Relaxed structures: CdTiTeO6

One point defect at a time was put into CdTiTeO6: O vacancy; O interstitial; Cu interstitial. The perfect cell has 27 atoms. Its lattice was held, and the atoms relaxed.

CdTiTeO6 (P312), relaxed in r2SCAN+rVV10:
{"group": "P312", "cell": {"a": 5.153, "c": 4.762}, "sites": [["Cd", "1a", 0, 0, 0], ["O", "6l", 0.3724, 0.0055, 0.2783], ["Te", "1f", "2/3", "1/3", 0.5], ["Ti", "1d", "1/3", "2/3", 0.5]]}

A neutral O vacancy in CdTiTeO6 (P312), 27-atom cell, relaxed in r2SCAN:
26
Lattice="5.161 0 4.8072 -2.5805 4.4696 4.8072 -2.5805 -4.4696 4.8072" pbc="T T T"
O 3.211 -0.07 3.449
O -1.62 -2.796 3.468
O 0.905 -1.576 3.474
O -1.671 2.823 3.459
Cd -0.026 0.138 4.811
O -0.976 -1.467 6.14
O 1.92 0.034 6.144
O -3.258 0.093 6.176
O -0.941 1.728 6.234
O 1.601 2.751 6.241
Te -0.079 -3.066 6.962
Ti 2.509 -1.548 7.137
Te 2.669 1.455 7.203
Te -2.596 1.555 7.208
Ti -2.503 -1.422 7.261
Ti 0.102 2.785 7.556
O 0.864 -1.811 8.128
O -1.638 -2.77 8.243
O 3.283 0.003 8.251
O -1.943 0.107 8.342
O 1.042 1.481 8.383
Cd 2.458 -4.429 9.508
Cd 0.041 -0.207 9.646
O -0.845 1.625 10.836
O 1.643 -2.787 10.92
O 1.683 2.885 10.959

A neutral O vacancy in CdTiTeO6 (P312), 27-atom cell, relaxed in PBEsol:
26
Lattice="5.1634 0 4.7865 -2.5817 4.4716 4.7865 -2.5817 -4.4716 4.7865" pbc="T T T"
O 3.209 -0.078 3.432
O -1.668 2.835 3.448
O -1.628 -2.791 3.469
O 0.916 -1.568 3.463
Cd -0.025 0.136 4.789
O -0.987 -1.454 6.106
O 1.923 0.023 6.105
O -3.266 0.083 6.143
O -0.93 1.728 6.199
O 1.59 2.752 6.201
Te -0.076 -3.06 6.936
Ti 2.51 -1.548 7.108
Ti -2.501 -1.422 7.232
Te 2.676 1.454 7.167
Te -2.598 1.555 7.177
Ti 0.108 2.773 7.525
O 0.869 -1.798 8.106
O -1.651 -2.772 8.217
O 3.291 -0.008 8.221
O -1.948 0.098 8.322
O 1.04 1.474 8.359
Cd 2.447 -4.434 9.455
Cd 0.035 -0.201 9.612
O -0.831 1.628 10.784
O 1.658 -2.785 10.86
O 1.678 2.894 10.904

A neutral O vacancy in CdTiTeO6 (P312), 27-atom cell, relaxed in r2SCAN+rVV10:
26
Lattice="5.1527 0 4.7618 -2.5764 4.4624 4.7618 -2.5764 -4.4624 4.7618" pbc="T T T"
O -1.617 -2.792 3.448
O 0.9 -1.568 3.449
O 3.211 -0.062 3.423
O -1.666 2.818 3.436
Cd -0.023 0.141 4.768
O -0.973 -1.467 6.072
O 1.916 0.032 6.076
O -3.251 0.092 6.109
O -0.94 1.73 6.166
O 1.594 2.747 6.173
Te -0.079 -3.071 6.882
Ti 2.501 -1.544 7.077
Te 2.662 1.454 7.134
Te -2.592 1.554 7.139
Ti -2.499 -1.421 7.194
Ti 0.1 2.787 7.49
O 0.859 -1.809 8.053
O -1.632 -2.77 8.169
O 3.275 0 8.181
O -1.941 0.108 8.275
O 1.039 1.48 8.312
Cd 2.471 -4.424 9.428
Cd 0.041 -0.212 9.549
O -0.845 1.618 10.724
O 1.64 -2.779 10.808
O 1.676 2.88 10.847

A neutral O interstitial in CdTiTeO6 (P312), 27-atom cell, relaxed in r2SCAN:
28
Lattice="5.161 0 4.8072 -2.5805 4.4696 4.8072 -2.5805 -4.4696 4.8072" pbc="T T T"
O 0.845 -0.749 3.26
O -1.645 -2.863 3.428
O 3.361 0.105 3.41
O -1.634 2.831 3.391
Cd -2.508 4.427 4.825
Cd -0.075 0.301 4.954
O 1.694 -2.752 6.144
O -0.891 -1.621 6.058
O 1.572 2.838 6.145
O 1.885 0.066 6.151
O -1.084 1.805 6.155
Te 0.071 -2.93 7.126
Ti -2.55 -1.567 7.083
Te -2.698 1.384 7.105
Te 2.54 1.548 7.174
Ti 2.592 -1.407 7.283
Ti -0.058 3.055 7.341
O -1.95 -0.043 8.135
O -1.546 -2.746 8.183
O 0.923 -1.597 8.236
O 3.23 0.108 8.268
O 0.948 1.676 8.263
O -1.647 2.369 8.531
Cd -0.131 -0.002 9.584
O 1.863 -0.019 10.813
O -3.106 0.105 10.838
O 1.571 -2.85 10.901
O 1.631 2.828 10.978

A neutral O interstitial in CdTiTeO6 (P312), 27-atom cell, relaxed in PBEsol:
28
Lattice="5.1634 0 4.7865 -2.5817 4.4716 4.7865 -2.5817 -4.4716 4.7865" pbc="T T T"
O 0.846 -0.749 3.26
O -1.655 -2.861 3.421
O 3.369 0.094 3.4
O -1.628 2.844 3.382
Cd -2.511 4.432 4.805
Cd -0.072 0.301 4.947
O -0.898 -1.617 6.022
O 1.706 -2.749 6.107
O 1.887 0.055 6.117
O -1.077 1.818 6.109
O 1.56 2.847 6.109
Te 0.073 -2.934 7.093
Ti -2.55 -1.571 7.057
Te -2.702 1.381 7.065
Te 2.54 1.551 7.14
Ti 2.595 -1.405 7.264
Ti -0.063 3.054 7.312
O -1.946 -0.05 8.108
O -1.554 -2.749 8.157
O 0.929 -1.592 8.211
O 3.235 0.103 8.243
O 0.934 1.676 8.234
O -1.64 2.374 8.499
Cd -0.131 -0.004 9.547
O 1.579 -2.847 10.844
O 1.864 -0.034 10.751
O -3.111 0.092 10.781
O 1.624 2.839 10.922

A neutral O interstitial in CdTiTeO6 (P312), 27-atom cell, relaxed in r2SCAN+rVV10:
28
Lattice="5.1527 0 4.7618 -2.5764 4.4624 4.7618 -2.5764 -4.4624 4.7618" pbc="T T T"
O 0.833 -0.742 3.203
O -1.641 -2.859 3.41
O 3.352 0.102 3.392
O -1.631 2.828 3.365
Cd -2.503 4.414 4.788
Cd -0.07 0.298 4.911
O -0.887 -1.617 5.991
O 1.696 -2.751 6.086
O 1.885 0.06 6.084
O -1.085 1.809 6.086
O 1.567 2.83 6.077
Ti -2.547 -1.563 7.011
Te -2.694 1.384 7.038
Te 0.071 -2.925 7.062
Te 2.537 1.543 7.106
Ti 2.589 -1.407 7.223
Ti -0.057 3.051 7.272
O -1.545 -2.74 8.116
O -1.942 -0.041 8.064
O 0.921 -1.593 8.172
O 3.23 0.108 8.202
O 0.944 1.668 8.193
O -1.648 2.377 8.461
Cd -0.133 0.001 9.495
O 1.859 -0.021 10.702
O -3.091 0.107 10.72
O 1.569 -2.848 10.787
O 1.62 2.818 10.862

A neutral Cu interstitial in CdTiTeO6 (P312), 27-atom cell, relaxed in r2SCAN:
{"group": "R32", "cell": {"a": 8.939, "c": 14.421}, "sites": [["Cd", "9d", 0, 0.6641, 0], ["Cu", "3a", 0, 0, 0], ["O", "18f", 0.0847, 0.2141, 0.2464], ["O", "18f", 0.0863, 0.2064, 0.9045], ["O", "18f", 0.0901, 0.2135, 0.5733], ["Te", "9e", 0, 0.3318, 0.5], ["Ti", "3b", 0, 0, 0.5], ["Ti", "6c", 0, 0, 0.1841]]}

A neutral Cu interstitial in CdTiTeO6 (P312), 27-atom cell, relaxed in PBEsol:
{"group": "R32", "cell": {"a": 8.943, "c": 14.36}, "sites": [["Cd", "9d", 0, 0.6646, 0], ["Cu", "3a", 0, 0, 0], ["O", "18f", 0.0857, 0.213, 0.2473], ["O", "18f", 0.086, 0.204, 0.9056], ["O", "18f", 0.0902, 0.2119, 0.5742], ["Te", "9e", 0, 0.3315, 0.5], ["Ti", "3b", 0, 0, 0.5], ["Ti", "6c", 0, 0, 0.1849]]}

A neutral Cu interstitial in CdTiTeO6 (P312), 27-atom cell, relaxed in r2SCAN+rVV10:
{"group": "R32", "cell": {"a": 8.925, "c": 14.285}, "sites": [["Cd", "9d", 0, 0.6648, 0], ["Cu", "3a", 0, 0, 0], ["O", "18f", 0.0844, 0.2143, 0.2475], ["O", "18f", 0.0868, 0.2064, 0.9046], ["O", "18f", 0.0905, 0.2137, 0.5739], ["Te", "9e", 0, 0.3318, 0.5], ["Ti", "3b", 0, 0, 0.5], ["Ti", "6c", 0, 0, 0.1851]]}
